Relaxed crystal structures

Y4RuIn (F-43m), relaxed in r2SCAN:
{"group": "F-43m", "cell": {"a": 13.651}, "sites": [["Y", "16e", 0.0977, 0.0977, 0.0977], ["Y", "24f", 0.3091, 0, 0], ["Y", "24g", 0.5581, 0.25, 0.25], ["Ru", "16e", 0.8885, 0.8885, 0.8885], ["In", "16e", 0.3323, 0.3323, 0.3323]]}

Y3HfRh4 (P4/mmm), relaxed in r2SCAN:
{"group": "P4/mmm", "cell": {"a": 3.336, "c": 13.845}, "sites": [["Y", "1a", 0, 0, 0], ["Y", "2g", 0, 0, 0.2534], ["Hf", "1b", 0, 0, 0.5], ["Rh", "2h", 0.5, 0.5, 0.1287], ["Rh", "2h", 0.5, 0.5, 0.3919]]}

Sc2Ni6Si (C2/m), relaxed in r2SCAN:
{"group": "C2/m", "cell": {"a": 8.54, "b": 5.027, "c": 5.527, "beta": 103.25}, "sites": [["Sc", "4i", 0.3532, 0, 0.1465], ["Ni", "4i", 0.1233, 0, 0.6845], ["Ni", "8j", 0.1314, 0.2598, 0.3263], ["Si", "2a", 0, 0, 0]]}

Sc2Ni6Si (C2/m), relaxed in r2SCAN:
{"group": "C2/m", "cell": {"a": 4.789, "b": 7.89, "c": 6.184, "beta": 104.83}, "sites": [["Sc", "4i", 0.0978, 0, 0.7755], ["Ni", "4f", 0.25, 0.25, 0.5], ["Ni", "8j", 0.1101, 0.3323, 0.8434], ["Si", "2d", 0, 0.5, 0.5]]}

SrAu2Zn4 (P42/mnm), relaxed in r2SCAN:
{"group": "P4_2/mnm", "cell": {"a": 7.859, "c": 4.239}, "sites": [["Sr", "2a", 0, 0, 0], ["Au", "4f", 0.2825, 0.2825, 0], ["Zn", "8i", 0.1459, 0.5888, 0]]}

SrAu2Zn4 (Pnma), relaxed in r2SCAN:
{"group": "Pnma", "cell": {"a": 8.654, "b": 5.419, "c": 10.926}, "sites": [["Sr", "4c", 0.2637, 0.25, 0.4399], ["Zn", "8d", 0.4394, 0.0086, 0.1927], ["Zn", "4c", 0.1468, 0.25, 0.1395], ["Zn", "4c", 0.1864, 0.75, 0.2453], ["Au", "4c", 0.4363, 0.75, 0.4051], ["Au", "4c", 0.0926, 0.75, 0.4827]]}

Zr4PtSi (P4/mcc), relaxed in r2SCAN:
{"group": "P4/mcc", "cell": {"a": 6.634, "c": 5.431}, "sites": [["Zr", "8m", 0.1615, 0.3431, 0], ["Pt", "2a", 0, 0, 0.25], ["Si", "2c", 0.5, 0.5, 0.25]]}
